Relaxed surfaces of Os5Si5Gd2Na (P4/nmm)

Miller indices refer to the conventional cell with roughly a = 4.2 Å, c = 51.6 Å. A slab's termination, or an adsorbate's site, needn't be the most stable one. Unless it was free, the lattice is the bulk crystal's, which may come from another functional.

A (001) slab (8 Gd, 4 Na, 20 Os and 20 Si atoms, net moment 15.1 μB), relaxed in r2SCAN with the first 42 atoms held:
52
Lattice="4.1941 0 0 0 4.1941 0 0 0 64.9857" pbc="T T F"
Gd 0 2.097 12.321
Si 2.097 0 13.644
Os 0 0 14.779
Os 2.097 2.097 14.779
Si 0 2.097 15.914
Gd 2.097 0 17.237
Si 0 2.097 18.425
Os 0 0 19.557
Os 2.097 2.097 19.557
Si 2.097 0 20.65
Na 0 2.097 21.868
Na 2.097 0 23.862
Si 0 2.097 25.082
Os 0 0 26.172
Os 2.097 2.097 26.172
Si 2.097 0 27.302
Gd 0 2.097 28.5
Si 2.097 0 29.817
Os 0 0 30.957
Os 2.097 2.097 30.957
Si 0 2.097 32.091
Gd 2.097 0 33.369
Si 0 2.097 34.62
Os 0 0 35.761
Os 2.097 2.097 35.761
Si 2.097 0 36.899
Gd 0 2.097 38.181
Si 2.097 0 39.44
Os 0 0 40.579
Os 2.097 2.097 40.579
Si 0 2.097 41.718
Gd 2.097 0 42.977
Si 0 2.097 44.259
Os 0 0 45.397
Os 2.097 2.097 45.397
Si 2.097 0 46.538
Gd 0 2.097 47.789
Si 2.097 0 49.067
Os 0 0 50.201
Os 2.097 2.097 50.201
Si 0 2.097 51.341
Gd 2.097 0 52.658
Na 2.097 0 7.747
Si 0 2.097 8.914
Os 0 0 9.996
Os 2.097 2.097 9.996
Si 2.097 0 11.132
Si 0 2.097 53.856
Os 0 0 54.992
Os 2.097 2.097 54.992
Si 2.097 0 56.07
Na 0 2.097 57.236

A (100) slab (24 Gd, 12 Na, 60 Os and 60 Si atoms, net moment 45.8 μB), relaxed in r2SCAN:
156
Lattice="4.1941 0 0 0 51.6004 0 0 0 25.8652" pbc="T T F"
Na 2.097 6.955 7.325
Na 2.097 42.318 7.331
Si 2.097 10.571 7.606
Si 2.097 19.978 7.628
Si 2.097 26.841 7.613
Si 2.097 29.509 7.619
Si 2.097 36.329 7.613
Si 2.097 38.885 7.631
Si 2.097 45.895 7.649
Si 2.097 1.002 7.697
Si 2.097 3.539 7.66
Si 2.097 17.345 7.673
Gd 2.097 23.411 7.674
Gd 2.097 32.978 7.693
Os 0 4.621 7.785
Os 0 11.592 7.751
Gd 2.097 13.824 7.756
Os 0 16.258 7.805
Os 0 21.079 7.777
Os 0 25.738 7.765
Os 0 30.606 7.768
Os 0 35.24 7.775
Os 0 39.966 7.769
Os 0 46.912 7.788
Gd 2.097 49.178 7.791
Os 0 51.52 7.837
Na 0 9.169 9.631
Os 2.097 4.763 9.744
Si 0 5.881 9.716
Gd 0 18.647 9.706
Gd 0 28.18 9.68
Gd 0 37.797 9.748
Os 2.097 40.105 9.724
Si 0 41.218 9.706
Na 0 44.502 9.663
Gd 0 2.445 9.77
Os 2.097 11.49 9.808
Si 0 15.096 9.843
Os 2.097 16.249 9.82
Os 2.097 21.036 9.796
Si 0 22.177 9.832
Si 0 24.644 9.824
Os 2.097 25.784 9.783
Os 2.097 30.58 9.782
Si 0 31.724 9.82
Os 2.097 35.335 9.805
Os 2.097 46.822 9.844
Si 0 12.62 9.864
Si 0 34.19 9.851
Si 0 47.953 9.897
Si 0 50.423 9.9
Os 2.097 51.578 9.868
Na 2.097 7.137 11.827
Os 0 40.177 11.847
Na 2.097 42.472 11.834
Os 0 0.025 11.922
Si 2.097 1.184 11.922
Si 2.097 3.697 11.868
Os 0 4.831 11.854
Si 2.097 10.343 11.903
Os 0 11.419 11.911
Gd 2.097 13.761 11.926
Os 0 16.252 11.894
Si 2.097 17.397 11.892
Si 2.097 19.878 11.876
Os 0 21.016 11.887
Gd 2.097 23.42 11.89
Os 0 25.81 11.877
Si 2.097 26.946 11.858
Si 2.097 29.424 11.857
Os 0 30.559 11.874
Gd 2.097 32.956 11.887
Os 0 35.384 11.884
Si 2.097 36.531 11.88
Si 2.097 39.044 11.851
Si 2.097 45.67 11.933
Os 0 46.749 11.937
Gd 2.097 49.1 11.953
Gd 0 2.502 13.945
Gd 0 28.18 13.943
Os 2.097 30.583 13.949
Gd 0 37.837 13.932
Os 2.097 4.853 13.959
Si 0 5.933 13.962
Na 0 9.132 14.043
Os 2.097 11.428 14.019
Si 0 12.561 14.011
Si 0 15.073 13.973
Os 2.097 16.22 13.965
Gd 0 18.648 13.955
Os 2.097 21.044 13.962
Si 0 22.179 13.978
Si 0 24.656 13.974
Os 2.097 25.792 13.955
Si 0 31.722 13.962
Si 0 34.202 13.954
Os 2.097 35.347 13.955
Os 2.097 40.179 13.956
Si 0 41.256 13.968
Os 2.097 46.77 14.043
Si 0 47.904 14.029
Si 0 50.417 13.977
Os 2.097 51.577 13.976
Na 0 44.463 14.065
Os 0 0.023 16.031
Si 2.097 1.178 15.998
Si 2.097 3.65 16
Os 0 16.275 16.045
Si 2.097 17.419 15.995
Si 2.097 19.883 16.019
Si 2.097 26.956 16.009
Si 2.097 29.421 16.003
Os 0 30.561 16.041
Os 0 35.344 16.029
Si 2.097 36.496 16.009
Si 2.097 38.971 15.998
Os 0 4.781 16.051
Os 0 11.506 16.142
Gd 2.097 13.815 16.109
Os 0 21.026 16.055
Os 0 25.817 16.05
Gd 2.097 32.947 16.136
Os 0 40.101 16.058
Gd 2.097 49.155 16.128
Na 2.097 7.103 16.229
Si 2.097 10.393 16.164
Gd 2.097 23.424 16.153
Na 2.097 42.421 16.246
Si 2.097 45.718 16.179
Os 0 46.837 16.152
Os 2.097 35.329 18.045
Os 2.097 0.08 18.061
Gd 0 2.426 18.105
Os 2.097 4.693 18.108
Os 2.097 11.652 18.097
Os 2.097 16.376 18.074
Os 2.097 21.003 18.07
Os 2.097 25.864 18.069
Os 2.097 30.514 18.061
Gd 0 37.759 18.104
Os 2.097 39.991 18.115
Os 2.097 46.978 18.111
Si 0 5.71 18.245
Si 0 12.733 18.23
Si 0 15.288 18.24
Gd 0 18.637 18.152
Si 0 22.1 18.218
Si 0 24.762 18.222
Gd 0 28.186 18.163
Si 0 31.614 18.213
Si 0 34.243 18.174
Si 0 48.06 18.237
Si 0 50.599 18.201
Si 0 41.011 18.263
Na 0 9.305 18.546
Na 0 44.64 18.56

A (104) slab (24 Gd, 12 Na, 60 Os and 60 Si atoms, net moment 43.9 μB), relaxed in r2SCAN with the first 82 atoms held:
156
Lattice="4.1941 0 0 0 54.2591 0 0 0 30.0174" pbc="T T F"
Os 0 16.064 12.004
Os 2.097 36.292 11.966
Os 0 43.231 12.016
Si 0 9.763 12.161
Gd 0 23.574 12.241
Si 0 37.328 12.302
Gd 0 50.761 12.26
Os 2.097 10.847 12.513
Os 0 31.093 12.48
Si 2.097 4.612 12.691
Gd 2.097 45.437 12.734
Gd 2.097 18.366 12.752
Si 2.097 32.177 12.833
Os 0 5.647 13.028
Os 2.097 25.876 12.989
Os 2.097 52.968 12.977
Gd 0 13.141 13.259
Si 0 26.961 13.342
Na 0 40.385 13.296
Si 0 54.007 13.315
Os 0 20.646 13.494
Os 0 47.775 13.494
Si 2.097 34.569 13.61
Gd 2.097 7.862 13.748
Si 2.097 21.729 13.846
Si 2.097 48.855 13.845
Os 2.097 15.416 13.998
Os 0 35.644 13.96
Os 2.097 42.583 14.011
Si 0 29.366 14.124
Na 0 2.803 14.308
Si 0 16.498 14.35
Si 0 43.659 14.361
Os 0 10.199 14.507
Os 2.097 30.444 14.474
Si 2.097 24.145 14.632
Si 2.097 51.243 14.621
Na 2.097 37.84 14.674
Si 2.097 11.277 14.858
Os 2.097 4.999 15.022
Os 0 25.227 14.983
Os 0 52.319 14.971
Si 0 18.914 15.136
Si 0 46.047 15.137
Gd 0 32.781 15.234
Si 0 6.074 15.372
Os 2.097 19.997 15.488
Os 2.097 47.127 15.488
Si 2.097 13.682 15.64
Na 2.097 0.258 15.686
Gd 2.097 27.502 15.723
Si 2.097 40.895 15.667
Os 0 14.767 15.993
Os 2.097 34.996 15.954
Os 0 41.934 16.005
Si 0 8.466 16.149
Gd 0 22.277 16.229
Gd 0 49.465 16.248
Si 0 36.031 16.291
Os 2.097 9.55 16.502
Os 0 29.796 16.469
Si 2.097 3.315 16.68
Gd 2.097 17.069 16.741
Gd 2.097 44.141 16.722
Si 2.097 30.88 16.821
Os 0 4.351 17.016
Os 2.097 24.579 16.978
Os 2.097 51.671 16.965
Gd 0 11.844 17.248
Si 0 25.664 17.33
Na 0 39.089 17.285
Si 0 52.71 17.303
Os 0 19.349 17.482
Os 0 46.478 17.482
Si 2.097 33.272 17.599
Gd 2.097 6.565 17.736
Si 2.097 20.433 17.835
Si 2.097 47.558 17.833
Os 0 34.347 17.948
Os 2.097 14.119 17.987
Os 2.097 41.286 17.999
Si 0 28.069 18.112
Si 2.097 43.97 7.622
Os 0 44.753 8.122
Si 2.097 6.347 8.653
Gd 2.097 46.914 8.774
Os 0 7.173 9.137
Na 0 41.94 9.077
Si 2.097 35.81 9.629
Os 0 49.033 9.588
Gd 2.097 9.303 9.77
Si 2.097 50.107 9.805
Os 0 36.687 10.05
Os 2.097 43.968 10.026
Na 0 4.339 10.079
Si 0 30.734 10.133
Os 2.097 31.647 10.538
Si 0 45.012 10.452
Os 0 11.514 10.609
Si 2.097 25.52 10.641
Na 2.097 39.024 10.557
Si 2.097 52.505 10.605
Si 2.097 12.58 10.837
Os 2.097 6.369 11.05
Si 0 20.276 11.147
Os 0 26.411 11.058
Os 0 53.489 11.068
Si 0 47.329 11.193
Gd 0 34.037 11.273
Si 0 7.424 11.461
Os 2.097 48.426 11.524
Na 2.097 1.479 11.6
Si 2.097 15.045 11.627
Os 2.097 21.181 11.562
Si 2.097 42.199 11.633
Gd 2.097 28.809 11.704
Si 0 15.223 18.331
Na 0 1.59 18.398
Si 0 42.305 18.389
Os 0 8.928 18.483
Os 2.097 29.144 18.459
Si 2.097 49.896 18.54
Si 2.097 22.822 18.582
Si 2.097 10.033 18.804
Os 2.097 3.853 18.925
Na 2.097 36.444 18.867
Os 0 50.959 18.945
Os 0 23.924 18.954
Si 0 17.596 19.09
Gd 0 31.438 19.244
Si 0 44.757 19.171
Si 0 4.839 19.389
Os 2.097 45.827 19.404
Os 2.097 18.697 19.465
Si 2.097 12.371 19.567
Gd 2.097 26.206 19.753
Os 2.097 33.654 19.905
Na 2.097 53.004 19.895
Os 0 13.473 19.956
Si 0 7.271 20.223
Gd 0 48.025 20.202
Gd 0 20.976 20.268
Si 0 34.484 20.336
Os 2.097 8.355 20.422
Os 0 28.584 20.397
Gd 2.097 15.737 20.783
Si 2.097 29.468 20.817
Os 2.097 23.347 20.878
Os 2.097 50.184 20.865
Gd 0 10.513 21.203
Si 0 24.228 21.31
Si 0 51.014 21.336
Os 0 18.105 21.386
Si 2.097 18.984 21.823
Os 2.097 12.813 21.87
Si 0 13.705 22.317

A (104) slab (24 Gd, 12 Na, 60 Os and 60 Si atoms, net moment 42.9 μB), relaxed in r2SCAN with the first 60 atoms held:
156
Lattice="4.1941 0 0 0 54.2591 0 0 0 27.3127" pbc="T T F"
Na 0 6.693 11.479
Si 0 20.388 11.521
Si 0 47.549 11.532
Os 2.097 34.335 11.646
Os 0 14.089 11.679
Si 2.097 0.874 11.792
Si 2.097 28.036 11.803
Na 2.097 41.73 11.845
Si 2.097 15.167 12.029
Os 0 1.95 12.142
Os 2.097 8.889 12.193
Os 0 29.118 12.155
Si 0 22.804 12.307
Si 0 49.938 12.308
Gd 0 36.671 12.405
Si 0 9.965 12.543
Os 2.097 23.888 12.659
Os 2.097 51.017 12.659
Si 2.097 17.572 12.811
Si 2.097 44.786 12.838
Na 2.097 4.148 12.857
Gd 2.097 31.392 12.894
Os 2.097 38.886 13.125
Os 0 18.658 13.164
Os 0 45.825 13.176
Si 0 12.356 13.32
Gd 0 26.168 13.401
Gd 0 53.355 13.419
Si 0 39.922 13.462
Os 0 33.686 13.64
Os 2.097 13.441 13.673
Si 2.097 7.205 13.851
Gd 2.097 20.959 13.912
Gd 2.097 48.031 13.893
Si 2.097 34.771 13.992
Os 2.097 1.302 14.137
Os 2.097 28.469 14.149
Os 0 8.241 14.187
Gd 0 15.735 14.419
Si 0 2.341 14.474
Si 0 29.554 14.502
Na 0 42.979 14.456
Os 0 23.239 14.654
Os 0 50.369 14.654
Si 2.097 37.162 14.77
Gd 2.097 10.455 14.907
Si 2.097 24.323 15.006
Si 2.097 51.448 15.004
Os 0 38.238 15.12
Os 2.097 18.009 15.158
Os 2.097 45.176 15.17
Si 0 31.959 15.284
Na 0 5.397 15.468
Si 0 19.091 15.51
Si 0 46.252 15.52
Os 2.097 33.038 15.634
Os 0 12.792 15.667
Si 2.097 26.739 15.791
Na 2.097 40.434 15.834
Si 2.097 53.837 15.781
Si 2.097 2.02 7.809
Si 2.097 29.553 7.822
Na 2.097 42.915 7.815
Os 0 15.518 7.882
Si 2.097 16.584 8.055
Os 0 2.911 8.205
Si 0 24.265 8.317
Os 0 30.451 8.275
Si 0 51.303 8.336
Os 2.097 10.254 8.364
Na 2.097 5.38 8.48
Si 0 11.305 8.583
Gd 0 38.051 8.622
Os 2.097 52.214 8.743
Si 2.097 18.997 8.802
Os 2.097 25.135 8.76
Si 2.097 46.171 8.816
Gd 2.097 32.765 8.948
Os 2.097 40.104 9.136
Os 0 19.972 9.24
Os 0 47.095 9.223
Si 0 13.697 9.324
Si 0 41.127 9.258
Gd 0 27.51 9.36
Gd 0 0.318 9.472
Os 2.097 14.812 9.694
Os 0 34.992 9.731
Si 2.097 8.484 9.841
Gd 2.097 22.26 9.856
Si 2.097 36.029 9.93
Gd 2.097 49.328 9.882
Os 2.097 2.58 10.13
Os 0 9.559 10.218
Os 2.097 29.786 10.182
Si 0 3.619 10.434
Gd 0 17.019 10.367
Na 0 44.283 10.41
Si 0 30.881 10.581
Os 0 24.545 10.68
Os 0 51.658 10.682
Si 2.097 38.44 10.811
Gd 2.097 11.738 10.879
Si 2.097 52.754 11.041
Si 2.097 25.649 11.054
Os 0 39.528 11.103
Os 2.097 19.321 11.183
Os 2.097 46.469 11.178
Si 0 33.233 11.327
Si 2.097 13.894 15.986
Os 0 0.658 16.135
Os 0 27.806 16.13
Os 2.097 7.599 16.21
Si 0 21.478 16.259
Si 0 48.632 16.272
Gd 0 35.389 16.434
Si 0 8.686 16.501
Os 2.097 22.582 16.633
Os 2.097 49.728 16.631
Si 2.097 16.246 16.732
Na 2.097 2.843 16.903
Gd 2.097 30.108 16.946
Si 2.097 43.508 16.879
Os 0 17.342 17.132
Os 2.097 37.568 17.095
Os 0 44.547 17.183
Si 0 11.098 17.383
Gd 0 52.058 17.431
Gd 0 24.866 17.457
Si 0 38.642 17.471
Os 2.097 12.135 17.581
Os 0 32.315 17.619
Gd 2.097 46.809 17.841
Gd 2.097 19.615 17.951
Si 2.097 33.429 17.989
Os 2.097 0.031 18.09
Si 2.097 6 18.056
Os 2.097 27.154 18.072
Os 0 7.023 18.177
Gd 0 14.361 18.366
Si 0 0.956 18.497
Si 0 28.129 18.51
Os 0 21.991 18.554
Os 0 49.172 18.569
Gd 2.097 9.076 18.691
Si 2.097 35.822 18.73
Na 0 41.747 18.833
Os 0 36.872 18.949
Os 2.097 16.676 19.037
Si 2.097 22.865 18.994
Si 2.097 50.085 18.977
Os 2.097 44.217 19.108
Si 0 30.543 19.257
Os 2.097 31.609 19.431
Na 0 4.212 19.497
Si 0 17.572 19.491
Si 0 45.107 19.504

A (105) slab (24 Gd, 12 Na, 60 Os and 60 Si atoms, net moment 44.4 μB), relaxed in r2SCAN with the first 76 atoms held:
156
Lattice="4.1941 0 0 0 55.6988 0 0 0 29.5144" pbc="T T F"
Os 2.097 13.912 11.972
Si 2.097 30.714 12.009
Os 0 41.798 11.987
Os 0 8.672 12.106
Si 0 25.474 12.144
Os 2.097 3.449 12.247
Si 2.097 20.22 12.272
Si 0 14.966 12.4
Si 2.097 9.722 12.533
Na 2.097 54.371 12.569
Si 0 4.496 12.673
Gd 0 49.291 12.769
Gd 2.097 43.947 12.86
Si 2.097 33.044 12.956
Si 0 27.817 13.096
Na 0 38.868 13.06
Si 2.097 22.574 13.229
Si 0 17.319 13.357
Os 0 34.091 13.382
Si 2.097 12.065 13.485
Os 2.097 28.868 13.523
Si 0 6.826 13.619
Os 2.097 51.441 13.642
Os 0 23.628 13.657
Si 2.097 1.65 13.78
Os 2.097 18.375 13.786
Os 0 46.224 13.786
Os 0 13.122 13.915
Os 2.097 41.008 13.93
Os 2.097 7.882 14.049
Si 0 52.453 14.053
Os 0 2.659 14.19
Si 2.097 47.276 14.213
Na 2.097 36.23 14.251
Gd 0 31.144 14.448
Si 0 42.057 14.356
Gd 2.097 25.844 14.557
Gd 0 20.596 14.689
Gd 2.097 15.364 14.826
Gd 0 10.117 14.957
Gd 2.097 4.816 15.066
Si 2.097 49.603 15.159
Os 2.097 33.301 15.325
Si 0 44.383 15.301
Na 0 55.429 15.263
Os 0 28.078 15.466
Si 2.097 39.207 15.461
Os 2.097 22.838 15.6
Os 0 50.651 15.585
Os 0 17.586 15.729
Si 0 34.31 15.735
Os 2.097 45.435 15.729
Os 2.097 12.333 15.857
Si 2.097 29.135 15.895
Os 0 40.219 15.872
Os 0 7.093 15.992
Si 0 23.895 16.029
Os 2.097 1.87 16.132
Si 2.097 18.641 16.158
Si 0 13.387 16.286
Si 2.097 8.143 16.418
Na 2.097 52.792 16.455
Si 0 2.917 16.558
Gd 2.097 42.368 16.746
Gd 0 47.712 16.654
Si 2.097 31.465 16.842
Na 0 37.289 16.945
Si 0 26.238 16.981
Si 2.097 20.995 17.114
Si 0 15.74 17.242
Os 0 32.512 17.267
Si 2.097 10.486 17.371
Os 2.097 27.289 17.408
Si 0 5.247 17.505
Os 0 22.049 17.542
Os 2.097 49.861 17.528
Si 2.097 42.862 7.655
Os 0 43.597 8.216
Na 0 40.728 8.964
Gd 2.097 45.708 9.013
Si 2.097 34.513 9.051
Si 0 29.448 9.217
Si 2.097 24.221 9.343
Si 0 18.983 9.473
Os 0 35.364 9.524
Si 2.097 13.742 9.601
Si 0 8.522 9.73
Os 2.097 30.336 9.683
Os 0 25.082 9.825
Si 2.097 3.481 9.857
Os 2.097 19.846 9.953
Os 0 47.762 9.983
Os 0 14.603 10.081
Os 2.097 42.676 10.056
Os 2.097 9.372 10.216
Na 2.097 37.671 10.204
Os 0 4.282 10.344
Si 2.097 48.82 10.277
Gd 2.097 27.424 10.644
Gd 0 32.654 10.583
Si 0 43.688 10.557
Gd 0 22.178 10.764
Gd 2.097 16.933 10.894
Gd 0 11.689 11.026
Na 0 1.441 11.185
Gd 2.097 6.442 11.163
Si 2.097 51.16 11.245
Os 2.097 34.846 11.415
Si 2.097 40.794 11.529
Si 0 45.946 11.459
Os 0 29.638 11.585
Os 2.097 24.402 11.715
Os 0 19.151 11.844
Si 0 35.864 11.807
Os 0 52.112 11.778
Os 2.097 47.015 11.869
Os 0 44.644 17.646
Si 2.097 0.097 17.708
Os 2.097 16.809 17.67
Os 2.097 39.547 17.736
Os 0 11.558 17.8
Os 2.097 6.323 17.93
Si 0 50.866 17.985
Os 0 1.115 18.101
Si 2.097 45.714 18.056
Na 2.097 34.519 18.33
Si 0 40.499 18.27
Gd 0 29.518 18.351
Gd 2.097 24.269 18.488
Gd 0 19.024 18.621
Gd 2.097 13.78 18.751
Gd 2.097 3.307 18.932
Gd 0 8.536 18.871
Si 2.097 47.972 18.958
Os 2.097 31.678 19.17
Si 0 42.84 19.237
Os 0 26.59 19.299
Na 0 53.985 19.299
Os 2.097 21.355 19.433
Os 2.097 43.898 19.532
Os 0 48.983 19.458
Os 0 16.111 19.56
Os 2.097 10.873 19.689
Si 0 32.479 19.657
Os 0 5.624 19.831
Si 2.097 27.44 19.784
Si 0 22.211 19.916
Os 2.097 0.596 19.992
Si 2.097 16.967 20.043
Si 0 11.731 20.173
Si 2.097 6.511 20.298
Si 0 1.452 20.463
Gd 0 45.952 20.502
Na 2.097 50.931 20.552
Os 2.097 48.062 21.299
Si 0 48.797 21.86
